Relaxed structures: F-43m BeS(110) on I222 Ag2BaSnS4(001)

6 cells of BeS(110) on 2 of Ag2BaSnS4(001), with [1-10] along [100]; the film is strained by −0.5% and −2.0% in the plane and +0.9% along its normal. The learned potential PET-MAD placed the film on the substrate, for up to three pairs of terminations. DFT then relaxed up to 6 Å on each side of the interface, with the rest of the substrate held and the rest of the film rigid, and the same atoms of each slab alone.

The interface (24 Ag, 12 Ba, 66 Be, 114 S and 12 Sn atoms), relaxed in r2SCAN+rVV10:
228
Lattice="6.8451 0 0 0 14.3004 0 0 0 56" pbc="T T F"
S 4.918 1.414 6.617
S 1.908 5.763 6.616
S 4.918 8.564 6.617
S 1.908 12.914 6.616
Ag 6.836 0.015 6.686
Ag 6.836 7.165 6.686
Sn 3.416 0.009 7.862
Sn 3.416 7.159 7.862
Ba 0.001 3.582 8.126
Ba 0.001 10.732 8.126
S 2.076 1.412 9.332
S 4.763 5.752 9.32
S 2.076 8.562 9.332
S 4.763 12.902 9.32
Ag 6.844 0.006 9.642
Ag 6.844 7.156 9.642
Ag 3.42 3.58 10.452
Ag 3.42 10.731 10.452
S 5.463 2.164 10.678
S 1.377 4.994 10.68
S 5.463 9.314 10.678
S 1.377 12.144 10.68
Ba 3.423 0 12.036
Sn 0 3.575 12.036
Ba 3.423 7.15 12.036
Sn 0 10.725 12.036
S 1.39 2.184 13.415
S 5.455 4.966 13.415
S 1.39 9.334 13.415
S 5.455 12.116 13.415
Ag 3.423 3.575 13.56
Ag 3.423 10.725 13.56
Ag 0 0 14.558
Ag 0 7.15 14.558
S 4.813 1.391 14.702
S 2.032 5.759 14.702
S 4.813 8.541 14.702
S 2.032 12.909 14.702
Sn 3.423 0 16.081
Ba 0 3.575 16.081
Sn 3.423 7.15 16.081
Ba 0 10.725 16.081
S 2.032 1.391 17.46
S 4.813 5.759 17.46
S 2.032 8.541 17.46
S 4.813 12.909 17.46
Ag 0 0 17.604
Ag 0 7.15 17.604
Ag 3.423 3.575 18.602
Ag 3.423 10.725 18.602
S 5.455 2.184 18.747
S 1.39 4.966 18.747
S 5.455 9.334 18.747
S 1.39 12.116 18.747
Ba 3.423 0 20.126
Sn 0 3.575 20.126
Ba 3.423 7.15 20.126
Sn 0 10.725 20.126
S 1.39 2.184 21.505
S 5.455 4.966 21.505
S 1.39 9.334 21.505
S 5.455 12.116 21.505
Ag 3.423 3.575 21.649
Ag 3.423 10.725 21.649
Ag 0 0 22.647
Ag 0 7.15 22.647
S 4.813 1.391 22.792
S 2.032 5.759 22.792
S 4.813 8.541 22.792
S 2.032 12.909 22.792
Sn 3.423 0 24.17
Ba 0 3.575 24.17
Sn 3.423 7.15 24.17
Ba 0 10.725 24.17
S 2.005 1.407 25.495
S 4.843 12.894 25.492
S 4.767 5.768 25.584
S 2.075 8.555 25.566
Ag 0.018 14.277 25.747
Ag 6.824 7.188 25.767
Ag 3.627 10.617 26.49
Ag 3.214 3.658 26.679
S 5.32 2.303 26.785
S 1.538 12.018 26.771
S 1.214 5.11 27.05
S 5.626 9.232 27.109
Ba 3.433 0.01 27.984
Sn 6.695 3.559 28.315
Ba 3.392 7.144 28.343
Sn 0.171 10.801 28.347
S 1.375 1.94 29.1
S 5.519 12.456 29.128
Ag 3.635 10.935 29.347
Ag 3.248 3.327 29.657
S 5.146 4.777 29.786
S 1.673 9.522 29.822
S 3.467 6.684 31.807
Be 5.234 5.534 31.907
S 0.057 6.727 31.86
S 3.428 1.813 31.957
S 6.813 1.894 31.988
Be 1.669 10.329 31.979
S 0.002 11.506 32.012
S 3.406 11.494 32.012
Be 1.74 5.769 32.322
Be 1.666 0.931 32.424
Be 5.143 10.563 32.422
Be 5.156 0.91 32.466
S 5.146 4.287 33.644
Be 0.036 7.803 33.646
Be 3.431 7.814 33.627
Be 3.457 3.073 33.683
Be 6.827 3.069 33.701
S 1.729 4.257 33.702
S 1.73 9.019 33.654
S 5.149 9 33.719
Be 0.018 12.554 33.761
Be 3.413 12.579 33.766
S 5.14 13.75 33.827
S 1.709 13.774 33.808
Be 5.145 5.441 35.429
S 0.013 6.643 35.438
S 3.434 6.647 35.424
Be 1.724 10.171 35.432
Be 1.719 0.697 35.505
Be 5.145 0.691 35.509
S 0.008 1.897 35.47
S 3.436 1.896 35.454
Be 1.725 5.444 35.469
Be 5.144 10.184 35.475
S 0.014 11.377 35.489
S 3.428 11.383 35.483
Be 0.01 3.051 37.194
Be 3.433 3.051 37.194
S 1.722 4.251 37.195
S 5.145 4.251 37.195
Be 0.01 7.818 37.194
Be 3.433 7.818 37.194
S 1.722 9.018 37.195
S 5.145 9.018 37.195
Be 0.01 12.585 37.194
Be 3.433 12.585 37.194
S 1.722 13.785 37.195
S 5.145 13.785 37.195
Be 1.721 0.668 38.931
Be 5.144 0.668 38.931
S 0.011 1.868 38.931
S 3.434 1.868 38.931
Be 1.721 5.434 38.931
Be 5.144 5.434 38.931
S 0.011 6.635 38.931
S 3.434 6.635 38.931
Be 1.721 10.201 38.931
Be 5.144 10.201 38.931
S 0.011 11.401 38.931
S 3.434 11.401 38.931
Be 0.01 3.051 40.667
Be 3.433 3.051 40.667
S 1.722 4.251 40.667
S 5.145 4.251 40.667
Be 0.01 7.818 40.667
Be 3.433 7.818 40.667
S 1.722 9.018 40.667
S 5.145 9.018 40.667
Be 0.01 12.585 40.667
Be 3.433 12.585 40.667
S 1.722 13.785 40.667
S 5.145 13.785 40.667
Be 1.721 0.668 42.403
Be 5.144 0.668 42.403
S 0.011 1.868 42.403
S 3.434 1.868 42.403
Be 1.721 5.434 42.403
Be 5.144 5.434 42.403
S 0.011 6.635 42.403
S 3.434 6.635 42.403
Be 1.721 10.201 42.403
Be 5.144 10.201 42.403
S 0.011 11.401 42.403
S 3.434 11.401 42.403
Be 0.01 3.051 44.14
Be 3.433 3.051 44.14
S 1.722 4.251 44.14
S 5.145 4.251 44.14
Be 0.01 7.818 44.14
Be 3.433 7.818 44.14
S 1.722 9.018 44.14
S 5.145 9.018 44.14
Be 0.01 12.585 44.14
Be 3.433 12.585 44.14
S 1.722 13.785 44.14
S 5.145 13.785 44.14
Be 1.722 0.673 45.846
Be 5.145 0.673 45.846
Be 1.722 5.44 45.846
Be 5.145 5.44 45.846
Be 1.722 10.207 45.846
Be 5.145 10.207 45.846
S 0.012 1.876 45.88
S 3.434 1.876 45.88
S 0.012 6.643 45.88
S 3.434 6.643 45.88
S 0.012 11.409 45.88
S 3.434 11.409 45.88
S 1.724 4.25 47.585
S 5.147 4.25 47.585
S 1.724 9.017 47.585
S 5.147 9.017 47.585
S 1.724 13.784 47.585
S 5.147 13.784 47.585
Be 0.012 3.05 47.651
Be 3.435 3.05 47.651
Be 0.012 7.817 47.651
Be 3.435 7.817 47.651
Be 0.012 12.583 47.651
Be 3.435 12.583 47.651
Be 1.721 1.009 48.932
Be 5.143 1.009 48.932
Be 1.721 5.776 48.932
Be 5.143 5.776 48.932
Be 1.721 10.543 48.932
Be 5.143 10.543 48.932
S 0.01 1.939 49.429
S 3.432 1.939 49.429
S 0.01 6.705 49.429
S 3.432 6.705 49.429
S 0.01 11.472 49.429
S 3.432 11.472 49.429

The strained slab of F-43m BeS(110) alone (66 Be and 66 S atoms), relaxed in r2SCAN+rVV10:
132
Lattice="6.8451 0 0 0 14.3004 0 0 0 30.72" pbc="T T F"
S 0.006 1.939 6.588
S 3.428 1.939 6.588
S 0.006 6.705 6.588
S 3.428 6.705 6.588
S 0.006 11.472 6.588
S 3.428 11.472 6.588
Be 1.717 0.995 7.065
Be 5.14 0.995 7.065
Be 1.717 5.761 7.065
Be 5.14 5.761 7.065
Be 1.717 10.528 7.065
Be 5.14 10.528 7.065
Be 0.006 3.054 8.361
Be 3.428 3.054 8.361
S 1.717 4.258 8.434
S 5.14 4.258 8.434
Be 0.006 7.821 8.361
Be 3.428 7.821 8.361
S 1.717 9.025 8.434
S 5.14 9.025 8.434
Be 0.006 12.588 8.361
Be 3.428 12.588 8.361
S 1.717 13.792 8.435
S 5.14 13.792 8.434
S 0.006 1.885 10.147
S 3.429 1.885 10.147
S 0.006 6.652 10.147
S 3.429 6.652 10.147
S 0.006 11.419 10.147
S 3.429 11.419 10.147
Be 1.717 0.68 10.175
Be 5.14 0.68 10.175
Be 1.717 5.447 10.175
Be 5.14 5.447 10.175
Be 1.718 10.214 10.175
Be 5.14 10.214 10.175
Be 0.005 3.058 11.887
Be 3.428 3.058 11.887
S 1.718 4.258 11.887
S 5.14 4.258 11.887
Be 0.005 7.824 11.887
Be 3.428 7.824 11.887
S 1.718 9.025 11.887
S 5.14 9.025 11.887
Be 0.005 12.591 11.887
Be 3.428 12.591 11.887
S 1.718 13.791 11.887
S 5.14 13.791 11.887
Be 1.717 0.674 13.624
Be 5.139 0.674 13.624
S 0.006 1.875 13.624
S 3.429 1.875 13.624
Be 1.717 5.441 13.624
Be 5.139 5.441 13.624
S 0.006 6.641 13.624
S 3.429 6.641 13.624
Be 1.717 10.208 13.624
Be 5.139 10.208 13.624
S 0.006 11.408 13.624
S 3.429 11.408 13.624
Be 0.005 3.058 15.36
Be 3.428 3.058 15.36
S 1.718 4.258 15.36
S 5.14 4.258 15.36
Be 0.005 7.824 15.36
Be 3.428 7.824 15.36
S 1.718 9.025 15.36
S 5.14 9.025 15.36
Be 0.005 12.591 15.36
Be 3.428 12.591 15.36
S 1.718 13.791 15.36
S 5.14 13.791 15.36
Be 1.717 0.674 17.096
Be 5.139 0.674 17.096
S 0.006 1.875 17.096
S 3.429 1.875 17.096
Be 1.717 5.441 17.096
Be 5.139 5.441 17.096
S 0.006 6.641 17.096
S 3.429 6.641 17.096
Be 1.717 10.208 17.096
Be 5.139 10.208 17.096
S 0.006 11.408 17.096
S 3.429 11.408 17.096
Be 0.005 3.058 18.832
Be 3.428 3.058 18.832
S 1.718 4.258 18.833
S 5.14 4.258 18.833
Be 0.005 7.824 18.832
Be 3.428 7.824 18.832
S 1.718 9.025 18.833
S 5.14 9.025 18.833
Be 0.005 12.591 18.832
Be 3.428 12.591 18.832
S 1.718 13.791 18.833
S 5.14 13.791 18.833
Be 1.718 0.68 20.539
Be 5.14 0.68 20.539
Be 1.718 5.447 20.539
Be 5.14 5.447 20.539
Be 1.718 10.213 20.539
Be 5.14 10.213 20.539
S 0.007 1.883 20.573
S 3.43 1.883 20.573
S 0.007 6.649 20.573
S 3.43 6.649 20.573
S 0.007 11.416 20.573
S 3.43 11.416 20.573
Be 0.008 3.057 22.344
Be 3.43 3.057 22.344
S 1.719 4.257 22.278
S 5.142 4.257 22.278
Be 0.008 7.823 22.344
Be 3.43 7.823 22.344
S 1.719 9.023 22.278
S 5.142 9.023 22.278
Be 0.008 12.59 22.344
Be 3.43 12.59 22.344
S 1.719 13.79 22.278
S 5.142 13.79 22.278
Be 1.716 1.016 23.625
Be 5.138 1.016 23.625
Be 1.716 5.783 23.625
Be 5.138 5.783 23.625
Be 1.716 10.55 23.625
Be 5.138 10.55 23.625
S 0.005 1.945 24.122
S 3.427 1.945 24.122
S 0.005 6.712 24.122
S 3.427 6.712 24.122
S 0.005 11.479 24.122
S 3.427 11.479 24.122
